Relaxed structures: I4/mcm Ba3SiO5(001) on C2/c BiVO4(010)

1 cell of Ba3SiO5(001) on 2 of BiVO4(010), with [100] along [100]; the film is strained by −0.2% and −0.3% in the plane and +0.4% along its normal. The learned potential PET-MAD placed the film on the substrate, for up to three pairs of terminations. DFT then relaxed up to 6 Å on each side of the interface, with the rest of the substrate held and the rest of the film rigid, and the same atoms of each slab alone.

The interface (24 Ba, 16 Bi, 104 O, 8 Si and 16 V atoms), relaxed in r2SCAN+rVV10:
168
Lattice="-5.1087 5.1177 0 -5.112 -5.1177 0 0 0 60.48" pbc="T T F"
O -4.989 -1.79 6.886
O -7.814 1.825 6.856
O -2.704 1.825 6.856
O -4.987 3.327 6.886
V -3.837 -2.558 7.812
Bi -6.379 -0.02 7.843
Bi -1.269 -0.02 7.843
V -3.836 2.559 7.812
O -4.661 -3.889 8.698
O -8.112 -1.245 8.709
O -3.001 -1.245 8.709
O -4.659 1.229 8.698
O -5.63 -1.258 9.655
O -7.146 1.259 9.654
O -2.035 1.259 9.654
O -5.629 3.86 9.655
V -6.392 -2.56 10.554
Bi -8.941 0.001 10.558
Bi -3.83 0.001 10.558
V -6.391 2.558 10.554
O -5.154 -3.247 11.494
O -7.625 -1.872 11.499
O -2.515 -1.872 11.499
O -5.153 1.871 11.494
O -5.111 -0.724 12.586
O -7.665 0.723 12.586
O -2.555 0.723 12.586
O -5.109 4.394 12.586
Bi -3.834 -2.559 13.507
V -6.388 0 13.502
V -1.278 0 13.502
Bi -3.832 2.559 13.507
O -5.676 -3.847 14.424
O -7.101 -1.271 14.424
O -1.991 -1.271 14.424
O -5.675 1.271 14.424
O -4.546 -1.271 15.492
O -8.23 1.271 15.492
O -3.12 1.271 15.492
O -4.544 3.847 15.492
Bi -6.389 -2.559 16.408
V -8.943 0 16.413
V -3.833 0 16.413
Bi -6.387 2.559 16.408
O -5.112 -4.394 17.329
O -7.666 -0.724 17.329
O -2.556 -0.723 17.329
O -5.11 0.723 17.329
O -5.111 -1.835 18.368
O -7.665 1.835 18.368
O -2.555 1.835 18.368
O -5.109 3.282 18.368
V -3.834 -2.559 19.284
Bi -6.388 0 19.289
Bi -1.278 0 19.289
V -3.832 2.559 19.284
O -4.547 -3.829 20.206
O -8.231 -1.288 20.206
O -3.12 -1.288 20.206
O -4.545 1.288 20.206
O -5.676 -1.288 21.274
O -7.1 1.288 21.274
O -1.99 1.288 21.274
O -5.674 3.829 21.274
V -6.389 -2.559 22.196
Bi -8.943 0 22.191
Bi -3.833 0 22.191
V -6.387 2.559 22.196
O -5.112 -3.282 23.111
O -7.666 -1.835 23.111
O -2.555 -1.835 23.111
O -5.11 1.835 23.111
O -2.555 0.767 24.113
O -5.152 4.417 24.118
O -5.065 -0.768 24.192
O -7.63 0.662 24.219
V -1.299 0.057 25.029
Bi -3.759 -2.518 25.085
V -6.343 -0.04 25.103
Bi -3.922 2.621 25.122
O -5.646 -3.768 25.946
O -2.048 -1.151 25.943
O -5.654 1.216 25.99
O -7.077 -1.312 26.085
O -3.111 1.46 27.014
O -4.582 3.933 26.971
O -4.564 -1.272 27.064
O -8.23 1.303 27.414
Bi -6.336 -2.589 27.727
V -3.921 0.151 27.895
V -8.882 -0.195 28.077
Bi -6.598 2.518 28.358
O -5.159 0.798 28.84
O -7.624 -1.089 28.874
O -2.715 -0.374 28.916
O -9.929 0.215 29.325
O -7.079 2.365 30.347
Ba -1.489 -0.396 31.312
Ba -7.717 0.128 31.303
O -4.554 -3.942 33.003
O -4.626 3.679 32.99
O -5.985 -0.175 33.12
O -3.205 -0.114 33.128
Si -9.7 -0.136 33.979
Si -4.597 -0.14 33.979
Ba -7.145 -2.693 34.092
Ba -7.141 2.416 34.135
O -4.576 -1.439 35.02
O -8.403 -0.166 34.999
O -0.778 -0.116 34.997
O -4.62 1.166 35.011
O -7.145 2.421 36.74
Ba -4.592 -3.414 36.8
O -7.146 -2.698 36.753
Ba -6.42 -0.143 36.791
Ba -2.76 -0.133 36.785
Ba -4.588 3.138 36.801
O -4.56 -1.449 38.644
O -0.79 -0.167 38.644
O -8.389 -0.113 38.643
O -4.615 1.174 38.646
Ba -7.147 -2.695 39.633
Si -9.7 -0.139 39.63
Si -4.588 -0.138 39.63
Ba -7.144 2.422 39.626
O -4.616 -3.945 40.616
O -5.9 -0.165 40.616
O -3.278 -0.109 40.618
O -4.562 3.668 40.617
Ba -4.595 -2 42.45
O -7.145 -2.698 42.453
Ba -7.841 -0.141 42.45
Ba -1.335 -0.133 42.452
Ba -4.584 1.721 42.452
O -7.143 2.422 42.452
O -4.617 -3.943 44.288
O -5.9 -0.167 44.286
O -3.279 -0.113 44.285
O -4.559 3.669 44.286
Ba -7.145 -2.695 45.268
Si -9.699 -0.138 45.273
Si -4.59 -0.139 45.273
Ba -7.146 2.422 45.275
O -4.564 -1.45 46.259
O -0.79 -0.165 46.258
O -8.389 -0.109 46.26
O -4.614 1.173 46.258
Ba -4.586 -3.397 48.094
O -7.145 -2.695 48.094
Ba -6.446 -0.133 48.094
Ba -2.731 -0.141 48.092
O -7.144 2.42 48.095
Ba -4.593 3.118 48.092
O -4.629 -1.442 49.904
O -8.398 -0.21 49.905
O -0.779 -0.068 49.901
O -4.55 1.171 49.905
Ba -7.146 -2.694 50.794
Ba -7.146 2.423 50.833
Si -9.7 -0.137 50.934
Si -4.589 -0.136 50.91
O -4.471 -3.876 51.812
O -4.711 3.604 51.814
O -3.289 -0.202 51.897
O -5.881 -0.071 51.908
Ba -4.96 -2.152 53.524
Ba -4.216 1.879 53.519
O -7.142 -2.696 53.61

The strained slab of I4/mcm Ba3SiO5(001) alone (24 Ba, 40 O and 8 Si atoms), relaxed in r2SCAN+rVV10:
72
Lattice="-5.1087 5.1177 0 -5.112 -5.1177 0 0 0 35.84" pbc="T T F"
Ba -1.468 -0.479 6.838
Ba -7.68 0.21 6.847
O -7.127 2.423 6.761
O -4.792 -3.982 8.379
O -4.371 3.707 8.393
O -5.942 -0.281 8.509
O -3.195 0.01 8.512
Si -9.686 -0.132 9.393
Si -4.569 -0.136 9.387
Ba -7.128 -2.694 9.479
Ba -7.118 2.428 9.533
O -4.463 -1.435 10.414
O -0.753 -0.292 10.405
O -8.387 0.038 10.39
O -4.678 1.162 10.416
O -7.128 -2.691 12.13
Ba -4.564 -3.397 12.234
Ba -6.41 -0.124 12.218
Ba -2.733 -0.142 12.219
Ba -4.578 3.13 12.235
O -7.124 2.425 12.295
O -4.543 -1.444 14.069
O -0.772 -0.162 14.069
O -8.371 -0.108 14.069
O -4.598 1.179 14.071
Ba -7.13 -2.69 15.059
Si -9.682 -0.134 15.056
Si -4.571 -0.133 15.056
Ba -7.126 2.427 15.051
O -4.598 -3.94 16.041
O -5.883 -0.16 16.041
O -3.261 -0.104 16.044
O -4.545 3.673 16.042
O -7.128 -2.692 17.878
Ba -4.577 -1.995 17.875
Ba -7.824 -0.136 17.875
Ba -1.318 -0.128 17.877
Ba -4.567 1.726 17.877
O -7.126 2.427 17.877
O -4.6 -3.938 19.713
O -5.883 -0.162 19.711
O -3.261 -0.108 19.711
O -4.541 3.674 19.711
Ba -7.128 -2.69 20.694
Si -9.681 -0.133 20.698
Si -4.572 -0.134 20.698
Ba -7.128 2.427 20.701
O -4.546 -1.445 21.684
O -0.772 -0.16 21.683
O -8.371 -0.104 21.686
O -4.597 1.178 21.684
Ba -4.569 -3.392 23.519
O -7.128 -2.69 23.519
Ba -6.428 -0.128 23.519
Ba -2.714 -0.136 23.518
O -7.126 2.425 23.52
Ba -4.576 3.123 23.517
O -4.612 -1.437 25.329
O -8.38 -0.205 25.33
O -0.762 -0.063 25.326
O -4.533 1.176 25.33
Ba -7.129 -2.689 26.219
Si -4.571 -0.131 26.335
Ba -7.129 2.428 26.258
Si -9.682 -0.132 26.359
O -4.454 -3.871 27.237
O -4.693 3.609 27.239
O -3.271 -0.197 27.322
O -5.864 -0.066 27.333
Ba -4.943 -2.147 28.949
Ba -4.198 1.884 28.945
O -7.125 -2.691 29.035

The interface (24 Ba, 16 Bi, 104 O, 8 Si and 16 V atoms), relaxed in r2SCAN+rVV10:
168
Lattice="-5.1087 5.1177 0 -5.112 -5.1177 0 0 0 60.48" pbc="T T F"
O -4.595 -1.139 6.901
O -8.204 1.145 6.896
O -3.094 1.145 6.896
O -4.593 3.979 6.901
V -8.945 0.001 7.838
V -3.835 0.001 7.838
Bi -6.381 -2.555 7.872
Bi -6.38 2.562 7.872
O -5.147 -4.286 8.744
O -7.616 -0.827 8.725
O -2.506 -0.827 8.725
O -5.145 0.831 8.744
O -5.132 -1.796 9.677
O -7.636 1.801 9.684
O -2.525 1.801 9.684
O -5.131 3.321 9.677
V -3.833 -2.56 10.579
Bi -6.386 -0.001 10.581
Bi -1.275 -0.001 10.581
V -3.831 2.557 10.579
O -4.519 -3.791 11.525
O -8.263 -1.323 11.519
O -3.153 -1.323 11.519
O -4.517 1.327 11.525
O -5.676 -1.288 12.627
O -7.1 1.288 12.627
O -1.99 1.288 12.627
O -5.674 3.829 12.627
V -6.389 -2.559 13.549
Bi -8.943 0 13.544
Bi -3.833 0 13.544
V -6.387 2.559 13.549
O -5.112 -3.282 14.465
O -7.666 -1.835 14.465
O -2.555 -1.835 14.465
O -5.11 1.835 14.465
O -5.111 -0.724 15.504
O -7.665 0.723 15.504
O -2.555 0.723 15.504
O -5.109 4.394 15.504
Bi -3.834 -2.559 16.425
V -6.388 0 16.42
V -1.278 0 16.42
Bi -3.832 2.559 16.425
O -5.676 -3.847 17.342
O -7.101 -1.271 17.342
O -1.991 -1.271 17.342
O -5.675 1.271 17.342
O -4.546 -1.271 18.409
O -8.23 1.271 18.409
O -3.12 1.271 18.409
O -4.544 3.847 18.409
Bi -6.389 -2.559 19.326
V -8.943 0 19.331
V -3.833 0 19.331
Bi -6.387 2.559 19.326
O -5.112 -4.394 20.247
O -7.666 -0.724 20.247
O -2.556 -0.723 20.247
O -5.11 0.723 20.247
O -5.111 -1.835 21.286
O -7.665 1.835 21.286
O -2.555 1.835 21.286
O -5.109 3.282 21.286
V -3.834 -2.559 22.202
Bi -6.388 0 22.207
Bi -1.278 0 22.207
V -3.832 2.559 22.202
O -4.547 -3.829 23.124
O -8.231 -1.288 23.124
O -3.12 -1.288 23.124
O -4.545 1.288 23.124
O -7.134 1.312 24.108
O -5.677 3.798 24.133
O -5.624 -1.212 24.226
O -1.935 1.273 24.235
Bi -3.933 0.065 25.019
V -6.338 -2.551 25.112
V -6.438 2.543 25.054
Bi -9.012 -0.129 25.203
O -2.655 -1.806 25.95
O -5.226 1.775 25.935
O -7.587 -1.904 26.002
O -5.072 -3.237 26.119
O -5.236 4.353 26.915
O -7.766 0.709 27.023
O -5.152 -0.745 27.282
Bi -3.742 -2.482 27.75
V -6.678 -0.26 28.02
V -0.659 -0.271 28.44
O -2.369 -0.073 28.572
O -7.526 -1.538 28.748
O -4.935 -4.012 29.014
Bi -3.943 1.884 28.973
O -6.31 0.749 29.297
O -5.355 3.607 29.572
O -3.33 1.867 30.885
Ba -8.379 -0.494 31.151
Ba -2.28 -0.492 31.444
O -5.238 -4.618 32.773
O -4.209 -0.778 33.026
O -6.974 -0.619 33.151
O -5.873 3.122 33.225
Si -5.551 -0.693 33.955
Ba -3.213 2.001 34.007
Si -5.57 4.538 33.971
Ba -8.167 1.894 34.102
O -1.779 -0.178 34.866
O -5.58 -1.993 34.975
O -9.433 -0.673 35.033
O -5.465 0.611 34.983
O -8.108 1.962 36.697
Ba -5.605 -3.86 36.8
Ba -7.407 -0.628 36.768
Ba -3.723 -0.58 36.761
O -3.069 1.983 36.802
Ba -5.574 2.66 36.794
O -5.606 -1.908 38.625
O -9.379 -0.621 38.623
O -1.78 -0.567 38.623
O -5.549 0.714 38.623
Si -5.579 -0.596 39.61
Ba -8.136 1.961 39.613
Ba -3.023 1.961 39.606
Si -5.578 4.522 39.61
O -5.555 -4.402 40.596
O -6.89 -0.569 40.595
O -4.268 -0.625 40.598
O -5.603 3.211 40.596
Ba -5.576 -2.455 42.431
Ba -8.831 -0.594 42.43
Ba -2.325 -0.601 42.432
Ba -5.584 1.266 42.43
O -8.134 1.963 42.432
O -3.023 1.961 42.431
O -5.551 -4.403 44.266
O -6.89 -0.567 44.266
O -4.269 -0.621 44.265
O -5.605 3.209 44.267
Ba -8.134 1.961 45.248
Si -5.58 -0.595 45.252
Ba -3.025 1.961 45.255
Si -5.577 4.522 45.252
O -5.605 -1.907 46.238
O -9.379 -0.625 46.24
O -1.78 -0.569 46.237
O -5.553 0.715 46.239
Ba -5.585 -3.852 48.072
Ba -7.436 -0.601 48.074
Ba -3.721 -0.594 48.072
O -8.133 1.961 48.074
O -3.023 1.963 48.075
Ba -5.574 2.663 48.074
O -5.541 -1.905 49.885
O -1.769 -0.666 49.881
O -9.388 -0.524 49.884
O -5.618 0.708 49.884
Ba -8.135 1.96 50.773
Ba -3.026 1.96 50.813
Si -5.579 -0.598 50.889
Si -5.578 4.52 50.914
O -5.703 -4.338 51.794
O -5.459 3.142 51.791
O -6.871 -0.663 51.888
O -4.279 -0.532 51.877
Ba -5.207 -2.613 53.499
Ba -5.949 1.418 53.503
O -8.13 1.962 53.589
